Relaxed structures: Pnma InSbS3(001) on P42/mnm TiO2(100)

2 cells of InSbS3(001) on 5 of TiO2(100), with [010] along [012]; the film is strained by +0.0% and −4.9% in the plane and +3.2% along its normal. The learned potential PET-MAD placed the film on the substrate, for up to three pairs of terminations. DFT then relaxed up to 6 Å on each side of the interface, with the rest of the substrate held and the rest of the film rigid, and the same atoms of each slab alone.

The interface (12 In, 80 O, 36 S, 12 Sb and 40 Ti atoms), relaxed in r2SCAN+rVV10:
180
Lattice="-5.9148 4.5875 0 -2.9574 -9.175 0 0 0 53.76" pbc="T T F"
O -2.959 -7.46 7.159
O -5.917 -2.873 7.159
O -2.959 -2.873 7.159
O -5.917 1.715 7.159
O -2.959 1.715 7.159
Ti -4.44 -6.964 8.134
Ti -7.397 -2.377 8.134
Ti -4.44 -2.376 8.134
Ti -1.482 -2.377 8.134
Ti -4.44 2.211 8.134
O -5.912 -5.762 8.916
O -2.955 -5.762 8.916
O -5.912 -1.175 8.916
O -2.955 -1.175 8.916
O -5.912 3.413 8.916
O -7.393 -3.583 9.502
O -4.435 -3.583 9.502
O -1.478 -3.583 9.502
O -4.435 1.005 9.502
O -1.478 1.005 9.502
Ti -5.925 -4.62 10.376
Ti -2.967 -4.62 10.376
Ti -5.925 -0.033 10.376
Ti -2.967 -0.033 10.376
Ti -5.925 4.555 10.376
O -7.394 -5.435 11.27
O -4.437 -5.435 11.27
O -7.394 -0.848 11.27
O -4.437 -0.848 11.27
O -1.479 -0.848 11.27
O -2.957 -7.725 11.784
O -5.914 -3.138 11.784
O -2.957 -3.138 11.784
O -5.914 1.45 11.784
O -2.957 1.45 11.784
Ti -4.436 -6.881 12.689
Ti -7.394 -2.294 12.689
Ti -4.436 -2.294 12.689
Ti -1.479 -2.294 12.689
Ti -4.436 2.294 12.689
O -5.915 -5.983 13.587
O -2.957 -5.983 13.587
O -5.915 -1.396 13.587
O -2.957 -1.396 13.587
O -5.915 3.192 13.587
O -7.393 -3.69 14.085
O -4.436 -3.689 14.085
O -1.479 -3.689 14.085
O -4.436 0.898 14.085
O -1.479 0.898 14.085
Ti -5.915 -4.588 14.983
Ti -2.957 -4.588 14.983
Ti -5.915 0 14.983
Ti -2.957 0 14.983
Ti 0 0 14.983
O -7.393 -5.485 15.881
O -4.436 -5.485 15.881
O -7.393 -0.898 15.881
O -4.436 -0.898 15.881
O -1.479 -0.898 15.881
O -2.957 -7.779 16.378
O -5.915 -3.192 16.378
O -2.957 -3.192 16.378
O -5.915 1.396 16.378
O -2.957 1.396 16.378
Ti -4.436 -6.881 17.276
Ti -7.394 -2.294 17.276
Ti -4.436 -2.294 17.276
Ti -1.479 -2.294 17.276
Ti -4.436 2.294 17.276
O -5.915 -5.983 18.174
O -2.957 -5.983 18.174
O -5.915 -1.396 18.174
O -2.957 -1.396 18.174
O -5.915 3.192 18.174
O -7.393 -3.69 18.672
O -4.436 -3.689 18.672
O -1.479 -3.689 18.672
O -4.436 0.898 18.672
O -1.479 0.898 18.672
Ti -5.915 -4.588 19.57
Ti -2.957 -4.588 19.57
Ti -5.915 0 19.57
Ti -2.957 0 19.57
Ti 0 0 19.57
O -7.392 -5.45 20.455
O -4.431 -5.452 20.468
O -7.394 -0.861 20.479
O -4.442 -0.858 20.462
O -1.48 -0.857 20.46
O -2.951 -7.755 21.012
O -5.932 -3.161 20.998
O -2.956 -3.15 20.978
O -5.921 1.441 20.979
O -2.948 1.424 20.994
Ti -4.433 -6.919 21.895
Ti -7.395 -2.323 21.909
Ti -4.437 -2.327 21.872
Ti -1.482 -2.315 21.878
Ti -4.44 2.266 21.869
O -5.898 -5.871 22.711
O -2.978 -1.277 22.72
O -5.921 3.323 22.718
O -2.958 -5.883 22.761
O -5.913 -1.297 22.761
O -4.42 -3.488 23.308
O -1.476 -3.475 23.327
O -4.457 1.108 23.303
O -7.396 -3.48 23.39
O -1.485 1.107 23.382
Ti -5.915 -4.678 24.096
Ti -2.955 -4.659 24.132
Ti -5.919 -0.071 24.125
Ti -2.964 -0.077 24.105
Ti -5.921 4.468 24.153
O -7.371 -5.359 24.976
O -1.523 -0.745 25.019
O -4.436 -5.131 25.1
O -7.388 -0.56 25.105
O -4.437 -0.514 25.13
S -5.879 -6.81 27.183
S -2.912 -8.884 27.297
Sb -5.28 2.487 28.109
Sb -2.36 0.115 28.226
S -2.332 -5.439 28.424
S -5.278 -3.179 28.373
In -4.742 -5.49 29.24
In -7.661 -3.144 29.288
S -4.838 0.162 29.93
S -1.857 -2.134 29.995
S -4.479 -7.937 30.25
S -7.392 -5.654 30.168
In -4.546 -2.358 30.698
In -1.643 -4.65 30.753
S -4.028 -4.635 31.621
S -6.931 -2.334 31.627
Sb -4.071 1.133 32.106
Sb -1.127 -1.166 32.185
S -3.552 -1.239 32.913
S -6.51 1.055 32.913
S -3.554 -6.98 34.104
S -6.511 -4.686 34.104
Sb -4.09 -4.629 34.916
Sb -7.047 -2.335 34.916
S -1.006 -1.167 35.35
S -3.964 1.126 35.35
In -1.578 1.099 36.296
In -4.535 3.393 36.296
S -1.542 -4.564 36.793
S -4.499 -2.27 36.793
S -4.847 -5.595 37.11
S -7.805 -3.302 37.11
In -1.846 -2.082 37.603
In -4.803 0.212 37.603
S -2.418 0.187 38.547
S -5.375 2.481 38.547
Sb -2.311 -5.539 38.973
Sb -5.269 -3.245 38.973
S -2.845 -3.184 39.783
S -5.802 -0.89 39.783
S -5.801 -6.619 40.997
S -8.759 -4.325 40.997
Sb -2.322 0.184 41.756
Sb -5.28 2.478 41.756
S -2.386 -5.519 42.257
S -5.343 -3.226 42.257
In -4.764 -5.491 43.166
In -7.721 -3.197 43.166
S -1.932 -2.208 43.661
S -4.889 0.086 43.661
S -1.568 1.165 43.925
S -4.526 3.458 43.925
In -1.648 -4.672 44.623
In -4.606 -2.379 44.623
S -4.049 -4.675 45.482
S -7.006 -2.381 45.482
Sb -1.082 -1.127 45.702
Sb -4.039 1.167 45.702
S -3.465 -1.13 46.673
S -6.422 1.163 46.673

The strained slab of Pnma InSbS3(001) alone (12 In, 36 S and 12 Sb atoms), relaxed in r2SCAN+rVV10:
60
Lattice="-5.9148 4.5875 0 -2.9574 -9.175 0 0 0 33.6" pbc="T T F"
S -2.92 -9.012 7.039
S -5.878 -6.718 7.039
Sb -2.331 0.161 8.015
Sb -5.288 2.455 8.016
S -2.337 -5.464 8.254
S -5.295 -3.17 8.254
In -4.743 -5.474 9.105
In -7.7 -3.18 9.105
S -1.87 -2.135 9.823
S -4.828 0.159 9.823
S -4.448 -7.937 10.054
S -7.405 -5.643 10.054
In -1.62 -4.656 10.575
In -4.578 -2.362 10.575
S -4.002 -4.633 11.475
S -6.96 -2.34 11.475
Sb -1.124 -1.167 12.004
Sb -4.082 1.127 12.004
S -3.552 -1.24 12.763
S -6.509 1.054 12.763
S -3.554 -6.981 13.953
S -6.511 -4.687 13.953
Sb -4.089 -4.63 14.766
Sb -7.047 -2.336 14.766
S -1.006 -1.168 15.2
S -3.963 1.126 15.2
In -1.577 1.098 16.146
In -4.535 3.392 16.146
S -1.541 -4.564 16.643
S -4.499 -2.271 16.643
S -4.847 -5.596 16.959
S -7.804 -3.302 16.959
In -1.846 -2.083 17.452
In -4.803 0.211 17.452
S -2.417 0.187 18.397
S -5.375 2.48 18.397
Sb -2.311 -5.54 18.822
Sb -5.268 -3.246 18.822
S -2.844 -3.184 19.632
S -5.802 -0.891 19.632
S -5.801 -6.62 20.846
S -8.758 -4.326 20.846
Sb -2.322 0.184 21.606
Sb -5.279 2.478 21.606
S -2.385 -5.52 22.107
S -5.343 -3.227 22.107
In -4.763 -5.492 23.015
In -7.721 -3.198 23.015
S -1.931 -2.209 23.511
S -4.889 0.085 23.511
S -1.568 1.164 23.774
S -4.525 3.458 23.774
In -1.648 -4.673 24.473
In -4.605 -2.379 24.473
S -4.048 -4.676 25.331
S -7.006 -2.382 25.331
Sb -1.081 -1.127 25.552
Sb -4.039 1.166 25.552
S -3.464 -1.131 26.523
S -6.422 1.163 26.523
